Relaxed point defects in YBiGeO5 (Pbca)

Each is one defect in a periodic cell, named by the atoms that it adds and removes. Nearby atoms may have rearranged, and its site needn't be the most stable one. Unless it was free, the lattice is the bulk crystal's, which may come from another functional.

One interstitial Bi atom (Bi17Ge16O80Y16, charge +5), loosely relaxed in r2SCAN:
129
Lattice="-10.7029 0 0 0 0 -11.0656 0 -15.2741 0" pbc="T T T"
O -3.784 -13.76 -10.998
O -9.622 -5.672 -10.853
O -4.292 -5.514 -10.891
O -9.071 -13.381 -10.779
O -8.947 -8.589 -10.607
O -4.396 -1.182 -10.602
O -9.718 -1.02 -10.617
O -3.691 -8.397 -10.48
Ge -2.735 -1.509 -10.065
Ge -10.5 -9.094 -10.031
Ge -5.312 -9.071 -9.971
Ge -8.127 -1.521 -10.024
Bi -2.9 -12.275 -9.813
Y -2.74 -6.441 -9.592
Y -5.413 -14.641 -9.539
Y -10.635 -14.511 -9.512
Bi -8.269 -11.68 -9.457
Y -8.03 -6.764 -9.534
Bi -10.47 -4.015 -9.483
Bi -5.182 -3.9 -9.439
O -8.44 -3.07 -9.185
O -2.972 -3.071 -9.175
O -10.381 -10.612 -9.098
O -4.693 -10.532 -9.11
O -0.78 -7.979 -8.972
O -1.958 -0.31 -9.037
O -6.112 -7.939 -8.905
O -7.335 -0.388 -8.946
Bi -2.397 -9.549 -8.818
O -6.688 -12.967 -8.542
O -1.355 -12.961 -8.425
O -6.696 -5.29 -8.449
O -4.05 -13.117 -8.293
O -1.338 -5.356 -8.244
O -9.348 -5.303 -8.173
O -9.362 -12.985 -8.123
O -4.045 -5.244 -8.142
O -8.82 -8.001 -7.734
O -3.388 -7.975 -7.708
O -4.623 -0.379 -7.661
O -0.426 -2.994 -7.566
O -9.936 -0.358 -7.628
O -7.558 -10.64 -7.465
O -5.761 -3.027 -7.441
Bi -5.572 -11.705 -7.207
Bi -7.809 -3.954 -7.152
Bi -2.461 -3.853 -7.186
Y -7.991 -14.489 -7.078
Y -2.669 -14.529 -7.098
Y -10.582 -6.752 -7.082
Y -5.449 -6.745 -7.13
Bi -0.142 -11.737 -7.041
O -1.885 -10.01 -6.757
Ge -8.007 -9.114 -6.619
Ge -5.446 -1.488 -6.591
Ge -0.075 -1.524 -6.642
Ge -2.82 -8.542 -6.054
O -7.043 -1.008 -5.989
O -1.661 -1.033 -6.043
O -6.512 -8.438 -5.924
O -6.403 -13.354 -5.839
O -1.057 -13.4 -5.805
O -6.841 -5.59 -5.727
O -1.343 -7.639 -5.587
O -9.153 -9.689 -5.362
O -3.743 -6.951 -5.268
O -9.79 -2.202 -5.275
O -4.368 -2.004 -5.281
O -3.909 -9.599 -5.151
O -9.436 -6.894 -5.156
O -0.961 -5.036 -5.179
O -9.181 -14.462 -5.089
O -3.79 -14.389 -5.122
Ge -5.349 -13.839 -4.476
Ge -7.975 -6.197 -4.497
Ge -0.019 -13.875 -4.43
Ge -2.285 -6.171 -4.396
Y -2.791 -0.924 -4.058
Bi -5.172 -3.717 -3.971
Y -8.1 -0.862 -3.964
Bi -8.239 -11.329 -3.9
Bi -2.936 -11.286 -3.913
Y -10.539 -8.466 -3.889
Y -5.344 -8.471 -3.876
Bi -10.507 -3.696 -3.874
O -8.584 -4.635 -3.776
O -5.011 -12.282 -3.652
O -10.349 -12.307 -3.64
O -3.149 -4.794 -3.627
O -6.179 -14.992 -3.439
O -0.877 -15.003 -3.389
O -7.164 -7.206 -3.318
O -1.649 -7.178 -3.104
O -1.375 -2.513 -3.121
O -1.336 -9.954 -2.956
O -6.728 -2.389 -2.968
O -6.673 -9.991 -2.917
O -9.332 -10 -2.596
O -9.415 -2.359 -2.624
O -4.031 -2.441 -2.639
O -3.989 -9.991 -2.517
O -3.492 -15.114 -2.255
O -8.873 -14.998 -2.134
O -9.801 -7.357 -2.091
O -4.519 -7.328 -2.097
O -0.34 -4.68 -2.051
O -5.785 -4.649 -1.977
O -7.686 -12.293 -1.899
O -2.379 -12.32 -1.923
Bi -0.228 -11.302 -1.685
Bi -2.547 -3.759 -1.693
Bi -5.557 -11.348 -1.643
Bi -7.816 -3.679 -1.632
Y -5.44 -0.907 -1.604
Y -0.084 -0.871 -1.57
Y -7.886 -8.492 -1.54
Y -2.582 -8.441 -1.536
Ge -2.603 -13.972 -1.302
Ge -8.035 -13.853 -1.092
Ge -10.679 -6.189 -1.127
Ge -5.365 -6.146 -1.109
O -6.489 -14.461 -0.48
O -1.072 -14.346 -0.49
O -6.876 -6.735 -0.413
O -1.546 -6.585 -0.405
O -1.748 -1.968 -0.411
O -6.284 -9.618 -0.258
O -7.073 -2.026 -0.306
O -0.98 -9.528 -0.235

One interstitial Bi atom (Bi17Ge16O80Y16, charge +3), loosely relaxed in r2SCAN:
129
Lattice="-10.7029 0 0 0 0 -11.0656 0 -15.2741 0" pbc="T T T"
O -3.769 -13.761 -10.969
O -4.335 -5.51 -10.866
O -9.068 -13.372 -10.756
O -9.675 -5.727 -10.753
O -8.924 -8.605 -10.574
O -3.774 -8.334 -10.567
O -4.39 -1.151 -10.593
O -9.683 -1.039 -10.602
Ge -10.504 -9.056 -10.029
Ge -5.367 -9.052 -10.026
Ge -8.092 -1.519 -9.98
Ge -2.742 -1.521 -10.038
Bi -2.856 -12.333 -9.758
Y -2.737 -6.39 -9.63
Y -5.415 -14.641 -9.517
Y -10.608 -14.531 -9.505
Y -8.055 -6.757 -9.49
Bi -8.289 -11.664 -9.436
Bi -10.442 -3.978 -9.431
Bi -5.174 -3.881 -9.395
O -4.692 -10.515 -9.207
O -2.986 -3.092 -9.203
O -10.437 -10.606 -9.138
O -8.373 -3.052 -9.104
Bi -2.464 -9.537 -9.019
O -0.785 -7.937 -9.001
O -1.947 -0.325 -9.018
O -6.141 -7.969 -8.9
O -7.337 -0.344 -8.913
O -6.68 -12.94 -8.54
O -1.327 -13.035 -8.408
O -6.68 -5.315 -8.427
O -1.308 -5.275 -8.411
O -4.053 -13.134 -8.266
O -9.381 -12.934 -8.105
O -9.351 -5.314 -8.121
O -4.025 -5.266 -8.109
O -8.83 -7.984 -7.676
O -3.356 -8.037 -7.735
O -4.576 -0.411 -7.678
O -9.933 -0.302 -7.639
O -7.569 -10.641 -7.467
O -5.766 -3.031 -7.384
O -0.331 -3.024 -7.436
Bi -5.538 -11.669 -7.223
Y -2.638 -14.558 -7.075
Y -7.995 -14.428 -7.057
Bi -0.238 -11.686 -7.054
Y -5.413 -6.794 -7.127
Y -0.013 -6.756 -7.053
Bi -7.804 -4.011 -7.108
Bi -2.421 -3.906 -7.132
O -2.278 -10.449 -7.05
Ge -7.977 -9.111 -6.618
Ge -5.42 -1.475 -6.576
Ge -0.003 -1.48 -6.602
Ge -2.791 -8.828 -6.166
O -6.427 -8.525 -5.967
O -1.61 -1.006 -6.012
O -6.972 -0.896 -5.963
O -1.061 -13.357 -5.786
O -6.363 -13.283 -5.834
O -1.142 -8.331 -5.798
O -1.487 -5.523 -5.751
O -6.828 -5.695 -5.739
O -9.053 -9.637 -5.29
O -3.798 -7.17 -5.299
O -4.346 -1.978 -5.26
O -9.655 -1.935 -5.255
O -3.78 -14.386 -5.122
O -9.131 -14.307 -5.054
O -3.9 -9.747 -5.148
O -9.524 -6.71 -5.091
Ge -5.331 -13.826 -4.473
Ge -2.529 -6.173 -4.47
Ge -0.008 -13.815 -4.414
Ge -7.969 -6.161 -4.445
Bi -10.438 -3.669 -3.951
Y -2.754 -0.933 -4.024
Y -8.103 -0.815 -3.953
Bi -8.242 -11.33 -3.894
Bi -2.906 -11.332 -3.85
Y -5.335 -8.514 -3.905
Y -10.539 -8.446 -3.927
Bi -5.22 -3.654 -3.928
O -3.177 -4.727 -3.688
O -8.315 -4.587 -3.681
O -4.971 -12.292 -3.612
O -10.387 -12.237 -3.62
O -6.174 -14.936 -3.411
O -0.868 -14.928 -3.36
O -7.211 -7.32 -3.366
O -1.714 -7.208 -3.313
O -1.346 -2.39 -3.014
O -6.666 -10.019 -2.92
O -1.329 -9.934 -2.927
O -6.72 -2.313 -2.911
O -9.329 -9.983 -2.587
O -4.042 -2.401 -2.625
O -9.373 -2.329 -2.626
O -3.984 -9.989 -2.497
O -3.484 -15.076 -2.248
O -4.526 -7.274 -2.153
O -8.882 -14.953 -2.122
O -9.865 -7.342 -2.054
O -5.802 -4.631 -1.963
O -7.691 -12.269 -1.868
O -0.272 -4.584 -1.918
O -2.37 -12.287 -1.822
Bi -2.467 -3.683 -1.696
Bi -5.563 -11.361 -1.626
Bi -0.207 -11.255 -1.649
Y -2.573 -8.384 -1.617
Bi -7.854 -3.649 -1.629
Y -5.436 -0.883 -1.584
Y -0.066 -0.902 -1.584
Y -7.921 -8.478 -1.55
Ge -2.579 -13.969 -1.276
Ge -8.033 -13.835 -1.071
Ge -10.696 -6.131 -1.091
Ge -5.378 -6.128 -1.113
O -6.479 -14.421 -0.459
O -1.058 -14.351 -0.46
O -1.608 -6.575 -0.478
O -6.872 -6.761 -0.408
O -1.725 -1.95 -0.366
O -6.342 -9.625 -0.291
O -0.966 -9.453 -0.271
O -7.027 -1.992 -0.252

One interstitial Bi atom (Bi17Ge16O80Y16, charge +2, atomic moments summing to 0.9 μB), loosely relaxed in r2SCAN:
129
Lattice="-10.7029 0 0 0 0 -11.0656 0 -15.2741 0" pbc="T T T"
O -9.109 -13.342 -10.769
O -9.671 -5.695 -10.773
O -4.312 -5.561 -10.833
O -8.991 -8.6 -10.57
O -3.868 -8.359 -10.639
O -4.317 -1.057 -10.643
O -9.643 -1.009 -10.608
Ge -10.567 -9.055 -9.98
Ge -5.458 -8.998 -10.033
Ge -8.053 -1.498 -9.979
Ge -2.711 -1.501 -10.037
Bi -2.511 -12.486 -9.854
Y -5.354 -14.561 -9.567
Y -2.721 -6.511 -9.569
Y -10.585 -14.532 -9.486
Y -8.097 -6.753 -9.482
Bi -8.287 -11.631 -9.412
Bi -10.453 -3.965 -9.433
Bi -5.156 -3.911 -9.409
O -3.018 -3.031 -9.154
O -10.454 -10.62 -9.105
O -4.798 -10.408 -9.135
Bi -2.632 -9.698 -9.084
O -8.376 -3.028 -9.106
O -0.754 -7.886 -8.97
O -1.929 -0.291 -9.018
O -6.197 -7.904 -8.898
O -7.288 -0.321 -8.924
O -6.634 -12.922 -8.569
O -3.933 -13.11 -8.38
O -6.691 -5.292 -8.435
O -1.324 -5.259 -8.426
O -1.218 -13.084 -8.207
O -9.326 -12.916 -8.07
O -9.36 -5.297 -8.119
O -4.019 -5.27 -8.107
O -8.826 -7.979 -7.658
O -3.441 -8.037 -7.717
O -4.593 -0.35 -7.671
O -9.888 -0.32 -7.648
O -7.513 -10.625 -7.467
O -5.759 -3.011 -7.42
O -0.334 -3.014 -7.442
Bi -5.449 -11.674 -7.289
Y -2.641 -14.515 -7.053
Y -7.947 -14.418 -7.063
O -2.269 -10.456 -7.054
Y -5.423 -6.787 -7.115
Y -0.02 -6.761 -7.058
Bi -7.803 -3.984 -7.121
Bi -2.428 -3.907 -7.131
Bi -0.209 -11.658 -6.979
Ge -7.963 -9.112 -6.613
Ge -10.696 -1.473 -6.608
Ge -5.414 -1.462 -6.598
Ge -2.803 -8.834 -6.21
O -1.6 -0.984 -6.036
O -6.975 -0.921 -5.965
O -6.436 -8.496 -5.948
O -6.342 -13.284 -5.841
O -1.168 -8.318 -5.791
O -1.491 -5.526 -5.75
O -1.09 -13.297 -5.666
O -6.842 -5.672 -5.736
O -9.05 -9.64 -5.294
O -3.831 -7.137 -5.278
O -4.346 -1.989 -5.279
O -3.915 -9.725 -5.166
O -9.667 -1.944 -5.249
O -3.779 -14.389 -5.111
O -9.124 -14.317 -5.071
O -9.533 -6.707 -5.084
Ge -5.332 -13.826 -4.47
Ge -2.535 -6.179 -4.47
Ge -10.687 -13.83 -4.378
Ge -7.973 -6.164 -4.445
Y -2.738 -0.952 -4.044
Y -8.115 -0.821 -3.958
Bi -8.217 -11.327 -3.886
Bi -2.906 -11.325 -3.885
Y -5.335 -8.508 -3.903
Y -10.548 -8.447 -3.931
Bi -10.442 -3.687 -3.942
Bi -5.219 -3.66 -3.921
O -3.167 -4.718 -3.691
O -8.32 -4.599 -3.658
O -10.313 -12.279 -3.555
O -4.961 -12.308 -3.584
O -0.826 -15.008 -3.387
O -6.192 -14.94 -3.42
O -7.222 -7.322 -3.359
O -1.719 -7.204 -3.302
O -1.356 -2.413 -3.002
O -6.661 -10.011 -2.907
O -1.321 -9.942 -2.933
O -6.723 -2.319 -2.911
O -9.328 -9.98 -2.597
O -4.043 -2.406 -2.629
O -9.372 -2.35 -2.618
O -3.977 -9.995 -2.501
O -3.503 -15.101 -2.308
O -4.524 -7.265 -2.167
O -8.906 -14.95 -2.135
O -9.881 -7.347 -2.054
O -7.682 -12.275 -1.866
O -2.28 -12.341 -1.946
O -5.779 -4.63 -1.928
O -0.307 -4.609 -1.924
Bi -2.479 -3.713 -1.69
Bi -5.552 -11.361 -1.599
Bi -0.204 -11.26 -1.645
Y -2.582 -8.397 -1.613
Bi -7.842 -3.656 -1.618
Y -5.439 -0.872 -1.597
Y -0.079 -0.925 -1.579
Y -7.947 -8.485 -1.541
Ge -2.65 -13.969 -1.318
Ge -8.066 -13.835 -1.072
Ge -5.362 -6.142 -1.091
Ge -0.01 -6.146 -1.081
O -6.536 -14.462 -0.458
O -1.148 -14.467 -0.505
O -1.614 -6.603 -0.453
O -6.862 -6.785 -0.397
O -6.435 -9.659 -0.256
O -1.674 -2.031 -0.317
O -1.018 -9.478 -0.234
O -6.991 -2.013 -0.241
O -3.928 -13.56 -0.093

One interstitial Ge atom (Bi16Ge17O80Y16, charge +4), loosely relaxed in r2SCAN:
129
Lattice="-10.7029 0 0 0 0 -11.0656 0 -15.2741 0" pbc="T T T"
O -3.596 -13.338 -11.009
O -8.943 -13.278 -10.772
O -9.69 -5.683 -10.785
O -9.12 -8.545 -10.665
O -4.37 -5.79 -10.707
O -9.668 -1.027 -10.61
O -4.288 -0.875 -10.595
O -3.71 -8.774 -10.512
Ge -5.448 -9.076 -9.985
Ge -8.077 -1.528 -9.976
Ge -2.756 -1.519 -10.024
Ge -10.624 -9.066 -9.93
Bi -2.876 -10.745 -9.778
Ge -2.426 -13.767 -9.72
Y -5.472 -14.539 -9.492
Y -8.106 -6.769 -9.516
Y -2.71 -6.724 -9.47
Y -10.225 -14.489 -9.445
Bi -8.151 -11.585 -9.403
Bi -10.49 -3.995 -9.438
Bi -5.17 -4.021 -9.385
O -5.027 -10.639 -9.184
O -8.377 -3.067 -9.157
O -3.04 -2.96 -9.073
O -1.078 -12.834 -9.001
O -10.16 -10.548 -9.036
O -7.482 -0.208 -8.956
O -2 -0.16 -9.029
O -0.812 -7.954 -8.912
O -6.165 -7.915 -8.93
O -3.677 -13.301 -8.461
O -6.598 -12.961 -8.399
O -6.714 -5.307 -8.436
O -1.345 -5.286 -8.447
O -9.385 -5.324 -8.137
O -4.011 -5.264 -8.081
O -9.276 -12.877 -8.046
O -2.311 -10.507 -7.718
O -8.812 -8 -7.707
O -3.491 -7.918 -7.703
O -4.706 -0.342 -7.601
O -9.933 -0.289 -7.548
O -7.454 -10.648 -7.388
O -5.809 -3.024 -7.421
O -0.337 -3.006 -7.421
Bi -0.243 -11.608 -7.243
Bi -5.516 -11.632 -7.149
Y -5.42 -6.76 -7.069
Y -0.036 -6.808 -7.089
Bi -7.858 -4.008 -7.119
Bi -2.428 -3.988 -7.096
Y -7.962 -14.418 -6.926
Y -2.784 -14.62 -6.839
Ge -2.667 -9.052 -6.661
Ge -7.973 -9.088 -6.618
Ge -5.466 -1.52 -6.54
Ge -0.011 -1.494 -6.54
O -1.088 -8.629 -6.001
O -6.442 -8.511 -5.954
O -1.095 -13.379 -5.886
O -1.621 -1.012 -5.937
O -7.009 -0.924 -5.905
O -1.615 -5.705 -5.808
O -6.972 -5.639 -5.771
O -6.393 -13.229 -5.707
O -9.109 -9.667 -5.373
O -3.757 -9.638 -5.387
O -9.701 -1.952 -5.166
O -4.363 -2.005 -5.236
O -9.579 -6.729 -5.098
O -4.258 -6.706 -5.077
O -9.198 -14.352 -4.996
O -3.842 -14.437 -4.993
Ge -2.689 -6.159 -4.466
Ge -5.369 -13.798 -4.356
Ge -0.08 -13.775 -4.444
Ge -8.031 -6.162 -4.441
Bi -8.243 -11.284 -3.977
Y -10.627 -8.458 -4.007
Y -5.282 -8.442 -3.978
Bi -2.85 -11.2 -3.949
Bi -10.475 -3.698 -3.864
Bi -5.173 -3.706 -3.869
Y -2.775 -0.982 -3.926
Y -8.134 -0.854 -3.893
O -10.422 -12.177 -3.712
O -4.873 -12.277 -3.57
O -8.391 -4.635 -3.576
O -3.023 -4.607 -3.641
O -7.202 -7.298 -3.394
O -1.879 -7.319 -3.43
O -6.242 -14.909 -3.325
O -0.958 -14.783 -3.252
O -6.671 -9.978 -2.99
O -1.307 -9.9 -2.864
O -6.713 -2.35 -2.903
O -1.338 -2.352 -2.894
O -9.334 -9.947 -2.669
O -3.976 -9.936 -2.634
O -4.04 -2.378 -2.571
O -9.393 -2.356 -2.533
O -3.523 -15.019 -2.198
O -8.882 -14.95 -2.054
O -9.943 -7.332 -2.132
O -4.559 -7.349 -2.058
O -7.66 -12.251 -1.956
O -2.217 -12.227 -2.01
O -0.385 -4.631 -1.881
O -5.679 -4.606 -1.83
Bi -5.577 -11.264 -1.678
Bi -0.129 -11.251 -1.688
Y -7.976 -8.432 -1.595
Y -2.581 -8.405 -1.607
Bi -7.806 -3.678 -1.586
Bi -2.473 -3.711 -1.63
Y -5.445 -0.87 -1.562
Y -0.063 -0.898 -1.537
Ge -2.557 -13.83 -1.412
Ge -7.957 -13.792 -1.114
Ge -0.029 -6.181 -1.067
Ge -5.398 -6.181 -1.043
O -6.397 -14.328 -0.468
O -6.989 -6.688 -0.456
O -1.603 -6.722 -0.433
O -6.412 -9.549 -0.307
O -1.669 -1.945 -0.268
O -1.243 -14.315 -0.244
O -6.971 -1.94 -0.226
O -1.132 -9.679 -0.068

One interstitial Ge atom (Bi16Ge17O80Y16, charge +2), loosely relaxed in r2SCAN:
129
Lattice="-10.7029 0 0 0 0 -11.0656 0 -15.2741 0" pbc="T T T"
O -9.695 -5.721 -10.769
O -4.334 -5.618 -10.799
O -3.537 -13.646 -10.72
O -8.99 -13.428 -10.732
O -3.911 -8.429 -10.703
O -9.001 -8.593 -10.597
O -9.679 -1.067 -10.59
O -4.355 -1.078 -10.595
Ge -5.499 -9.032 -10.054
Ge -10.571 -9.054 -10.002
Ge -8.073 -1.525 -9.991
Ge -2.735 -1.522 -10.013
Y -10.592 -14.561 -9.512
Y -5.37 -14.602 -9.502
Bi -8.288 -11.673 -9.456
Y -8.096 -6.763 -9.488
Y -2.732 -6.602 -9.545
Ge -2.836 -12.54 -9.443
Bi -2.648 -9.93 -9.37
Bi -10.46 -3.982 -9.435
Bi -5.162 -3.957 -9.406
O -10.45 -10.643 -9.174
O -4.851 -10.474 -9.193
O -8.34 -3.082 -9.165
O -3.008 -3.094 -9.204
O -0.771 -7.913 -8.996
O -1.909 -0.376 -8.968
O -6.208 -7.936 -8.91
O -7.314 -0.337 -8.938
O -1.362 -13.109 -8.466
O -6.67 -12.935 -8.544
O -1.33 -5.285 -8.461
O -6.693 -5.315 -8.439
O -4.017 -13.14 -8.197
O -9.396 -12.957 -8.123
O -9.37 -5.317 -8.124
O -4.019 -5.311 -8.121
O -3.41 -8.071 -7.713
O -8.844 -7.997 -7.675
O -4.573 -0.426 -7.657
O -9.924 -0.333 -7.617
O -7.61 -10.673 -7.467
O -5.717 -3.08 -7.358
O -0.327 -3.055 -7.418
Bi -5.537 -11.652 -7.241
O -2.375 -10.671 -7.24
Bi -2.446 -3.963 -7.151
Y -7.981 -14.445 -7.064
Bi -0.251 -11.702 -7.127
Y -5.42 -6.805 -7.091
Y -0.05 -6.79 -7.088
Bi -7.813 -4.013 -7.124
Y -2.628 -14.61 -7.036
Ge -7.992 -9.13 -6.63
Ge -5.41 -1.51 -6.565
Ge -0.009 -1.51 -6.584
Ge -2.662 -9.066 -6.431
O -6.429 -8.58 -5.989
O -1.61 -1.041 -5.966
O -6.981 -0.936 -5.986
O -6.333 -13.324 -5.869
O -1.064 -8.533 -5.942
O -1.016 -13.393 -5.831
O -6.982 -5.717 -5.805
O -1.641 -5.671 -5.841
O -9.061 -9.638 -5.291
O -9.661 -1.956 -5.231
O -4.351 -1.954 -5.211
O -3.738 -14.367 -5.071
O -3.74 -9.573 -5.144
O -4.22 -6.777 -5.141
O -9.626 -6.706 -5.081
O -9.084 -14.308 -5.05
Ge -5.319 -13.817 -4.482
Ge -8.054 -6.171 -4.459
Ge -2.69 -6.156 -4.488
Ge -10.679 -13.819 -4.44
Y -10.604 -8.472 -3.971
Y -5.336 -8.463 -3.954
Y -2.742 -0.89 -3.951
Y -8.083 -0.84 -3.96
Bi -8.25 -11.309 -3.903
Bi -2.923 -11.304 -3.857
Bi -10.477 -3.67 -3.92
Bi -5.151 -3.671 -3.9
O -8.369 -4.612 -3.65
O -3.043 -4.619 -3.663
O -5.01 -12.262 -3.643
O -10.392 -12.243 -3.633
O -6.14 -14.953 -3.427
O -0.803 -14.961 -3.395
O -7.267 -7.33 -3.402
O -1.846 -7.288 -3.441
O -6.687 -9.996 -2.929
O -1.347 -9.954 -2.925
O -1.334 -2.36 -2.949
O -6.696 -2.338 -2.932
O -9.364 -9.98 -2.611
O -4.023 -2.368 -2.592
O -9.363 -2.348 -2.619
O -4.017 -9.976 -2.539
O -4.545 -7.259 -2.173
O -8.793 -14.998 -2.092
O -3.441 -15.007 -2.119
O -9.947 -7.351 -2.087
O -7.703 -12.261 -1.869
O -5.748 -4.618 -1.899
O -0.314 -4.595 -1.892
O -2.349 -12.266 -1.844
Y -2.609 -8.384 -1.66
Bi -5.585 -11.331 -1.631
Bi -0.226 -11.269 -1.642
Y -7.981 -8.473 -1.577
Bi -2.453 -3.668 -1.638
Bi -7.826 -3.648 -1.633
Y -5.417 -0.865 -1.58
Y -0.039 -0.89 -1.577
Ge -2.531 -13.889 -1.142
Ge -7.968 -13.839 -1.068
Ge -5.372 -6.153 -1.08
Ge -0.036 -6.153 -1.077
O -6.365 -14.336 -0.477
O -0.956 -14.337 -0.486
O -1.65 -6.623 -0.483
O -6.891 -6.786 -0.421
O -6.492 -9.676 -0.279
O -1.018 -9.485 -0.272
O -7.022 -1.937 -0.293
O -1.694 -1.931 -0.33

One interstitial Ge atom (Bi16Ge17O80Y16, charge +3, atomic moments summing to 0.8 μB), loosely relaxed in r2SCAN:
129
Lattice="-10.7029 0 0 0 0 -11.0656 0 -15.2741 0" pbc="T T T"
O -9.712 -5.736 -10.751
O -4.349 -5.627 -10.807
O -3.546 -13.55 -10.74
O -8.994 -13.429 -10.738
O -9.023 -8.581 -10.605
O -3.849 -8.459 -10.63
O -9.676 -1.067 -10.593
O -4.34 -1.032 -10.596
Ge -10.573 -9.089 -10.012
Ge -5.489 -9.055 -10.032
Ge -8.072 -1.529 -9.991
Ge -2.731 -1.507 -10.011
Y -2.738 -6.559 -9.573
Y -10.582 -14.564 -9.515
Y -5.392 -14.604 -9.496
Bi -8.279 -11.688 -9.47
Y -8.089 -6.755 -9.496
Ge -2.851 -12.584 -9.395
Bi -10.454 -3.98 -9.436
Bi -5.166 -3.953 -9.4
Bi -2.646 -9.868 -9.312
O -10.411 -10.661 -9.171
O -4.839 -10.503 -9.184
O -8.34 -3.084 -9.159
O -3.01 -3.076 -9.195
O -0.9 -8.053 -8.982
O -1.927 -0.329 -8.976
O -6.199 -7.941 -8.912
O -7.32 -0.337 -8.937
O -1.343 -13.038 -8.511
O -6.671 -12.941 -8.522
O -1.321 -5.3 -8.463
O -6.689 -5.316 -8.439
O -4.018 -13.128 -8.165
O -9.394 -12.964 -8.127
O -9.368 -5.319 -8.121
O -4.015 -5.319 -8.12
O -3.399 -8.172 -7.785
O -8.874 -8.011 -7.703
O -4.58 -0.404 -7.649
O -9.935 -0.334 -7.619
O -7.628 -10.675 -7.466
O -5.721 -3.071 -7.369
O -0.333 -3.056 -7.421
Bi -5.585 -11.637 -7.203
O -2.317 -10.655 -7.23
Y -7.988 -14.456 -7.056
Bi -0.191 -11.667 -7.108
Y -5.432 -6.802 -7.093
Y -0.051 -6.787 -7.086
Bi -7.813 -4.013 -7.122
Bi -2.44 -3.961 -7.147
Y -2.623 -14.621 -7.012
Ge -8.014 -9.125 -6.639
Ge -5.41 -1.505 -6.567
Ge -0.009 -1.514 -6.582
Ge -2.664 -9.069 -6.404
O -6.449 -8.578 -5.999
O -1.61 -1.043 -5.961
O -6.981 -0.939 -5.983
O -0.999 -13.387 -5.868
O -6.346 -13.319 -5.853
O -1.082 -8.5 -5.924
O -6.963 -5.714 -5.803
O -1.619 -5.658 -5.834
O -9.087 -9.646 -5.309
O -3.769 -9.611 -5.163
O -4.163 -6.837 -5.187
O -9.661 -1.96 -5.232
O -4.344 -1.951 -5.22
O -3.738 -14.363 -5.065
O -9.61 -6.711 -5.099
O -9.091 -14.314 -5.049
Ge -10.686 -13.816 -4.453
Ge -5.321 -13.817 -4.474
Ge -8.045 -6.169 -4.463
Ge -2.673 -6.159 -4.491
Y -10.596 -8.462 -3.966
Y -5.336 -8.47 -3.956
Y -8.084 -0.842 -3.959
Bi -8.248 -11.306 -3.91
Bi -2.916 -11.312 -3.857
Bi -10.474 -3.672 -3.919
Bi -5.155 -3.662 -3.908
Y -2.747 -0.891 -3.943
O -10.401 -12.232 -3.659
O -8.366 -4.611 -3.657
O -3.058 -4.633 -3.663
O -5.003 -12.26 -3.643
O -6.14 -14.953 -3.421
O -0.823 -14.936 -3.393
O -7.258 -7.328 -3.406
O -1.838 -7.284 -3.431
O -6.685 -9.996 -2.935
O -1.337 -9.949 -2.927
O -1.334 -2.357 -2.949
O -6.696 -2.336 -2.929
O -9.356 -9.974 -2.618
O -4.024 -2.364 -2.593
O -9.364 -2.347 -2.619
O -4.01 -9.98 -2.544
O -8.797 -14.997 -2.095
O -3.451 -14.991 -2.108
O -9.939 -7.347 -2.087
O -4.555 -7.292 -2.147
O -7.707 -12.259 -1.877
O -5.75 -4.62 -1.917
O -0.311 -4.59 -1.886
O -2.337 -12.251 -1.845
Bi -0.209 -11.277 -1.662
Y -2.597 -8.396 -1.665
Bi -5.582 -11.334 -1.641
Y -7.974 -8.466 -1.582
Bi -2.454 -3.662 -1.641
Bi -7.826 -3.649 -1.637
Y -5.42 -0.864 -1.576
Y -0.039 -0.889 -1.58
Ge -2.519 -13.875 -1.159
Ge -7.97 -13.837 -1.076
Ge -5.388 -6.151 -1.093
Ge -0.033 -6.151 -1.079
O -6.37 -14.33 -0.474
O -0.963 -14.335 -0.479
O -1.641 -6.637 -0.48
O -6.911 -6.767 -0.427
O -6.457 -9.649 -0.29
O -7.012 -1.945 -0.284
O -1.692 -1.927 -0.324
O -1.056 -9.526 -0.243
